Relaxed crystal structures

Ga2O3 (R-3c), relaxed in PBE0:
{"group": "R-3c", "cell": {"a": 4.981, "c": 13.436}, "sites": [["Ga", "12c", 0, 0, 0.1445], ["O", "18e", 0.3036, 0, 0.25]]}

NaGaGe2O6 (C2/c), relaxed in r2SCAN:
{"group": "C2/c", "cell": {"a": 9.92, "b": 8.81, "c": 5.465, "beta": 107.34}, "sites": [["Na", "4e", 0, 0.1959, 0.25], ["Ga", "4e", 0, 0.593, 0.25], ["Ge", "8f", 0.2116, 0.0962, 0.7734], ["O", "8f", 0.1034, 0.4188, 0.1269], ["O", "8f", 0.1374, 0.0132, 0.9946], ["O", "8f", 0.142, 0.2749, 0.692]]}

NaGaSi2O6 (C2/c), relaxed in r2SCAN:
{"group": "C2/c", "cell": {"a": 9.566, "b": 8.696, "c": 5.277, "beta": 107.73}, "sites": [["Na", "4e", 0, 0.2001, 0.25], ["Ga", "4e", 0, 0.5976, 0.25], ["Si", "8f", 0.2087, 0.0913, 0.7668], ["O", "8f", 0.1121, 0.4215, 0.1341], ["O", "8f", 0.1408, 0.2592, 0.6965], ["O", "8f", 0.1472, 0.0098, 0.9914]]}

PrGa3(BO3)4 (R32), relaxed in r2SCAN:
{"group": "R32", "cell": {"a": 9.519, "c": 7.531}, "sites": [["Pr", "3a", 0, 0, 0], ["Ga", "9d", 0.5525, 0, 0], ["B", "3b", 0, 0, 0.5], ["B", "9e", 0.444, 0, 0.5], ["O", "9e", 0.5897, 0, 0.5], ["O", "9e", 0.8544, 0, 0.5], ["O", "18f", 0.0285, 0.2168, 0.1891]]}

PrAl3(BO3)4 (R32), relaxed in r2SCAN:
{"group": "R32", "cell": {"a": 9.354, "c": 7.331}, "sites": [["Pr", "3a", 0, 0, 0], ["Al", "9d", 0.5564, 0, 0], ["B", "3b", 0, 0, 0.5], ["B", "9e", 0.4408, 0, 0.5], ["O", "9e", 0.5896, 0, 0.5], ["O", "9e", 0.8513, 0, 0.5], ["O", "18f", 0.0341, 0.2214, 0.1939]]}
